Relaxed structures: Ia-3 La2O3(110) on Pm-3m BaSnO3(110)

1 cell of La2O3(110) on 4 of BaSnO3(110), with [1-11] along [1-12]; the film is strained by +2.9% and +2.9% in the plane and −2.6% along its normal. The learned potential PET-MAD placed the film on the substrate, for up to three pairs of terminations. DFT then relaxed up to 6 Å on each side of the interface, with the rest of the substrate held and the rest of the film rigid, and the same atoms of each slab alone.

The interface (28 Ba, 40 La, 144 O and 28 Sn atoms), relaxed in r2SCAN+rVV10:
240
Lattice="8.2465 5.8312 0 -8.2465 5.8312 0 0 0 53.76" pbc="T T F"
O -6.184 4.471 6.983
O -2.061 4.471 6.983
O 2.063 4.471 6.983
O 6.186 4.47 6.983
Ba -4.122 5.684 7.991
Ba 0.001 5.684 7.991
Ba 4.124 5.684 7.991
Ba 0.001 11.515 7.991
O 0.001 2.621 8.135
O -4.122 8.452 8.135
O 0.001 8.452 8.135
O 4.124 8.452 8.135
Sn -2.06 2.974 8.232
Sn 2.063 2.974 8.232
Sn -2.06 8.805 8.232
Sn 2.063 8.805 8.232
O -6.185 7.136 9.43
O -2.061 7.136 9.43
O 2.062 7.136 9.43
O 6.185 7.136 9.43
O -2.065 4.23 9.803
O 2.058 4.23 9.803
O -2.065 10.061 9.803
O 2.058 10.061 9.803
O -0.001 0.017 11.062
Ba -0.002 2.889 11.113
Sn -6.185 5.826 11.066
O -4.124 5.848 11.062
Sn -2.062 5.826 11.066
O -0.001 5.848 11.062
Sn 2.061 5.826 11.066
O 4.123 5.848 11.062
Sn 6.184 5.826 11.066
Ba -4.126 8.72 11.113
Ba -0.003 8.72 11.113
Ba 4.121 8.72 11.113
O -2.062 1.458 12.535
O 2.062 1.458 12.535
O -6.185 4.373 12.535
O -2.062 4.373 12.535
O 2.062 4.373 12.535
O 6.185 4.373 12.535
O -2.062 7.289 12.535
O 2.062 7.289 12.535
Ba 0 0 13.993
O -4.123 2.916 13.993
Sn -2.062 2.916 13.993
O 0 2.916 13.993
Sn 2.062 2.916 13.993
O 4.123 2.916 13.993
Ba -4.123 5.831 13.993
Ba 0 5.831 13.993
Ba 4.123 5.831 13.993
Sn -2.062 8.747 13.993
O 0 8.747 13.993
Sn 2.062 8.747 13.993
O -2.062 1.458 15.45
O 2.062 1.458 15.45
O -6.185 4.373 15.45
O -2.062 4.373 15.45
O 2.062 4.373 15.45
O 6.185 4.373 15.45
O -2.062 7.289 15.45
O 2.062 7.289 15.45
O 0 0 16.908
Ba -4.123 2.916 16.908
Ba 0 2.916 16.908
Ba 4.123 2.916 16.908
Sn -6.185 5.831 16.908
O -4.123 5.831 16.908
Sn -2.062 5.831 16.908
O 0 5.831 16.908
Sn 2.062 5.831 16.908
O 4.123 5.831 16.908
Sn 6.185 5.831 16.908
Ba 0 8.747 16.908
O -2.062 1.458 18.366
O 2.062 1.458 18.366
O -6.185 4.373 18.366
O -2.062 4.373 18.366
O 2.062 4.373 18.366
O 6.185 4.373 18.366
O -2.062 7.289 18.366
O 2.062 7.289 18.366
Ba 0 0 19.824
O -4.123 2.916 19.824
Sn -2.062 2.916 19.824
O 0 2.916 19.824
Sn 2.062 2.916 19.824
O 4.123 2.916 19.824
Ba -4.123 5.831 19.824
Ba 0 5.831 19.824
Ba 4.123 5.831 19.824
Sn -2.062 8.747 19.824
O 0 8.747 19.824
Sn 2.062 8.747 19.824
O -2.062 1.458 21.282
O 2.062 1.458 21.282
O -6.185 4.373 21.282
O -2.062 4.373 21.282
O 2.062 4.373 21.282
O 6.185 4.373 21.282
O -2.062 7.289 21.282
O 2.062 7.289 21.282
Ba 0.002 2.923 22.666
O -4.12 5.853 22.683
O -0.002 5.864 22.682
O 4.125 5.858 22.687
Ba -4.121 8.737 22.673
Ba 0.004 8.718 22.668
Ba 4.116 8.733 22.678
O 0 0.052 22.753
Sn -6.173 5.828 22.758
Sn -2.059 5.824 22.767
Sn 2.06 5.83 22.779
Sn 6.175 5.83 22.754
O -2.065 4.213 23.994
O 2.071 4.188 23.954
O 2.029 10.037 23.97
O -2.034 10.066 24.002
O -6.147 7.082 24.438
O -2.095 7.068 24.437
O 6.171 7.065 24.445
O 2.074 7.054 24.457
Sn -2.073 2.945 25.501
Sn 2.067 2.975 25.497
Sn -2.05 8.773 25.491
Sn 2.061 8.782 25.505
O 0.009 2.7 25.631
O 0.002 8.513 25.6
O 4.109 8.527 25.629
O -4.113 8.598 25.672
Ba 0.018 11.6 25.857
Ba -4.107 5.801 26.153
Ba 4.17 5.777 26.233
Ba -0.065 5.763 26.303
O -6.213 4.424 26.793
O -2.097 4.258 26.923
O 2.068 4.372 26.863
O -1.992 10.152 26.872
O -4.085 5.941 28.788
O -0.108 5.435 28.9
O 4.274 5.497 29.02
O -0.023 0.13 29.093
La -6.192 4.482 29.207
La -1.701 10.237 29.192
La -2.393 4.25 29.331
La 2.071 4.575 29.265
O 0.221 8.838 29.367
O 3.816 8.857 29.492
O 2.161 2.8 30.707
La -0.261 7.101 30.757
O -2.291 8.694 30.846
O -1.888 2.435 30.929
La 4.153 7.149 30.949
La -4.135 7.12 30.954
La 0.27 1.337 31.202
O 1.938 5.935 31.152
O -6.012 5.629 31.31
O -2.219 5.599 31.274
La 2.349 4.182 32.835
O 0.048 8.315 32.837
O 3.898 8.732 32.836
La -2.078 3.809 32.983
O 4.431 5.582 32.955
O 7.912 5.604 32.976
La -2.074 9.684 33.025
O 0.237 2.908 33.147
O -4.215 8.329 33.14
La 1.789 10.002 33.178
O -1.969 5.584 34.637
O 1.884 5.524 34.721
La 3.853 7.118 34.721
O -6.049 5.901 34.832
La -0.009 1.259 34.931
La -0.009 7.089 34.93
O -2.226 2.442 35.031
La -3.871 7.055 35.142
O -1.905 8.652 35.136
O 1.941 8.591 35.222
La -1.816 4.175 36.674
O 4.176 5.849 36.731
O -0.248 11.28 36.718
O 0.296 2.759 36.842
O 3.801 2.753 36.923
La -6.206 4.533 36.882
La 2.047 4.495 36.88
O -3.898 5.444 37.043
O -0.072 5.854 37.036
La -2.334 10.011 37.089
O 2.156 8.592 38.541
La -0.269 1.237 38.625
O -2.237 2.821 38.627
O -1.925 8.272 38.736
La -4.133 7.081 38.835
La 4.113 7.088 38.833
O -6.349 5.902 38.935
O 2.22 5.527 39.041
La 0.251 7.109 39.044
O 6.069 5.584 39.124
O 0.052 2.497 40.634
O 3.875 2.894 40.623
La 2.312 9.993 40.579
O -3.827 5.588 40.748
La -2.07 3.85 40.789
O -0.316 5.591 40.829
La -2.067 9.639 40.783
O 4.045 8.321 40.94
O 0.226 8.729 40.947
La 1.794 4.17 40.992
O 6.257 5.579 42.429
O -6.365 5.529 42.502
La -4.406 7.115 42.517
O 2.211 5.895 42.649
La 0.004 1.259 42.706
La -0.004 7.078 42.71
O -2.216 8.247 42.79
O -1.911 2.797 42.931
La 4.398 7.026 42.886
O 1.936 2.777 42.994
O -4.073 5.788 44.509
La -1.816 9.936 44.487
O -0.251 5.455 44.557
O 0.256 8.582 44.597
La -6.203 4.444 44.675
La 2.029 4.529 44.781
O 8.215 5.839 44.802
O 3.833 8.511 44.808
O 4.354 5.489 44.901
La -2.26 4.052 45.033
O 1.984 2.624 46.154
O -2.319 8.485 46.194
La -0.367 6.994 46.328
O -1.905 2.136 46.438
O 1.946 6.283 46.534
La -4.095 6.956 46.494
La 4.096 7.046 46.499
La 0.351 1.206 46.69
O -6.084 5.568 46.699
O -2.206 5.639 46.763

The strained slab of Ia-3 La2O3(110) alone (40 La and 60 O atoms), relaxed in r2SCAN+rVV10:
100
Lattice="8.2465 5.8312 0 -8.2465 5.8312 0 0 0 32" pbc="T T F"
O -4.153 5.907 7.107
La -1.717 10.117 7.148
O -0.17 5.212 7.228
La -6.17 4.578 7.328
La 2.056 4.655 7.321
O 0.248 8.804 7.318
O 4.362 5.293 7.433
La -2.426 4.357 7.479
O 8.059 5.828 7.483
O 3.745 8.892 7.589
O 2.13 2.886 8.74
La -0.246 7.126 8.819
O -2.215 8.732 8.899
O -1.917 2.541 9.038
La 4.198 7.155 9.036
La -4.156 7.191 9.067
O 1.956 5.955 9.171
La 0.218 1.397 9.329
O -6.043 5.643 9.384
O -2.261 5.653 9.389
La 2.346 4.25 10.912
O 0.067 8.348 10.907
O 3.894 8.782 10.946
La -2.091 3.87 11.096
O 4.428 5.637 11.067
O 7.904 5.661 11.121
La -2.06 9.748 11.095
O -4.22 8.408 11.23
O 0.24 2.979 11.254
La 1.792 10.046 11.287
O -1.965 5.648 12.735
O 1.887 5.587 12.819
La 3.857 7.182 12.819
O -6.046 5.964 12.93
La -0.006 1.322 13.029
La -0.006 7.152 13.028
O -2.222 2.505 13.13
La -3.867 7.118 13.241
O -1.902 8.715 13.234
O 1.945 8.654 13.321
La -1.812 4.238 14.772
O 4.179 5.912 14.829
O -0.244 11.343 14.816
O 0.299 2.822 14.941
O 3.805 2.816 15.021
La -6.202 4.597 14.98
La 2.051 4.559 14.978
O -3.895 5.507 15.141
O -0.069 5.917 15.134
La 5.916 4.243 15.187
O 2.159 8.655 16.639
La -0.266 1.3 16.723
O -2.233 2.884 16.726
O -1.921 8.335 16.834
La -4.129 7.144 16.933
La 4.117 7.151 16.931
O -6.345 5.965 17.033
O 2.223 5.59 17.139
La 0.255 7.172 17.143
O 6.072 5.647 17.222
O 0.056 2.56 18.733
O 3.879 2.957 18.721
La -5.931 4.225 18.677
O -3.823 5.652 18.846
La -2.067 3.913 18.887
O -0.312 5.654 18.927
La -2.063 9.702 18.881
O 4.048 8.384 19.039
O 0.229 8.792 19.046
La 1.798 4.234 19.091
O 6.261 5.642 20.528
O -6.362 5.593 20.6
La -4.403 7.178 20.615
O 2.215 5.958 20.747
La 0.008 1.322 20.804
La -0.001 7.141 20.808
O -2.212 8.31 20.888
O -1.907 2.861 21.029
La 4.402 7.089 20.984
O 1.939 2.84 21.092
O -4.07 5.851 22.607
La -1.812 10 22.585
O -0.247 5.518 22.655
O 0.26 8.645 22.695
La -6.199 4.508 22.773
O -0.028 0.071 22.901
La 2.033 4.592 22.879
O 3.837 8.575 22.906
O 4.357 5.552 23
La -2.256 4.115 23.131
O 1.988 2.687 24.253
O -2.316 8.548 24.292
La -0.364 7.057 24.426
O -1.902 2.2 24.536
O 1.95 6.346 24.633
La -4.092 7.019 24.593
La 4.1 7.109 24.598
La 0.354 1.269 24.788
O -6.08 5.632 24.797
O -2.203 5.702 24.861

The strained slab of Ia-3 La2O3(110) alone (40 La and 60 O atoms), relaxed in r2SCAN+rVV10:
100
Lattice="8.2465 5.8312 0 -8.2465 5.8312 0 0 0 32" pbc="T T F"
O -3.994 5.547 7.101
La 1.674 4.143 7.217
O -0.12 5.645 7.165
La -2.106 4.23 7.414
La -2.068 9.979 7.398
O 0.101 10.723 7.369
O 3.925 3.241 7.485
La -5.838 4.196 7.547
O 0.031 2.758 7.734
O 4.348 8.538 7.675
La -3.931 7.127 8.853
O 5.94 5.723 8.982
La -0.001 0.81 9.112
O 2.07 5.369 9.077
O -1.802 8.509 9.089
La -0.001 6.753 9.204
O -5.958 5.747 9.315
O 1.787 8.453 9.292
O -2.139 5.42 9.383
La 3.851 7.082 9.401
O 0.097 2.588 10.887
O -4.305 8.382 10.955
La -2.367 9.982 10.989
O -3.981 2.943 11.09
La 2.036 4.096 11.179
La 2.047 9.954 11.18
O -0.172 11.13 11.241
La -1.798 4.086 11.376
O 0.157 5.673 11.379
O 4.034 5.614 11.455
La 0.243 1.204 12.907
O 1.807 8.303 12.951
O -2.016 8.7 12.962
O -5.895 5.608 13.076
La -4.139 7.347 13.117
La 4.112 7.389 13.111
O -2.384 5.606 13.157
O -1.843 2.468 13.275
O 1.976 2.875 13.268
La -0.274 7.026 13.32
O 4.209 5.612 14.774
La 1.785 9.909 14.857
O -0.185 11.504 14.858
O 0.129 5.296 14.968
La -2.078 4.106 15.067
La -2.078 9.939 15.066
O 3.952 8.755 15.168
La 2.308 4.142 15.279
O -3.974 8.376 15.272
O -0.127 8.437 15.359
La 4.363 7.022 16.81
O -6.139 5.348 16.867
O -2.316 5.748 16.854
La -0.021 0.87 17.016
O -1.773 2.606 16.979
La -0.028 6.663 17.019
O 1.733 2.612 17.06
O 6.106 5.343 17.172
O 2.28 5.753 17.179
La -4.402 7.017 17.226
O 0.087 8.436 18.677
La -2.338 4.129 18.762
O 3.941 8.376 18.764
O -3.993 8.756 18.872
La 2.045 4.116 18.972
La 2.045 9.94 18.969
O -0.17 5.295 19.071
La -1.817 9.919 19.181
O 0.151 11.501 19.177
O -4.247 5.612 19.261
O 1.798 2.452 20.739
La 0.241 7.054 20.703
O -1.994 2.847 20.762
O 2.368 5.611 20.851
O 5.863 5.627 20.916
La 4.096 7.335 20.892
La -4.111 7.388 20.887
La -0.299 1.183 21.064
O -1.853 8.32 21.052
O 1.977 8.74 21.077
O -3.946 5.606 22.588
O -0.159 5.619 22.591
La 1.83 4.045 22.658
O 0.078 11.151 22.813
O 3.951 2.874 22.945
La -2.054 4.069 22.919
La -2.166 9.943 22.954
O 4.25 8.355 23.079
La 2.276 9.968 23.155
O -0.084 2.54 23.257
O -1.706 8.226 24.397
O 2.245 5.446 24.469
La -3.783 6.902 24.501
O 5.936 5.985 24.579
La -0.038 6.702 24.631
La -0.009 0.787 24.689
O 1.79 8.315 24.665
O -6.036 6.052 24.774
O -2.05 5.351 24.863
La 3.762 6.997 24.858
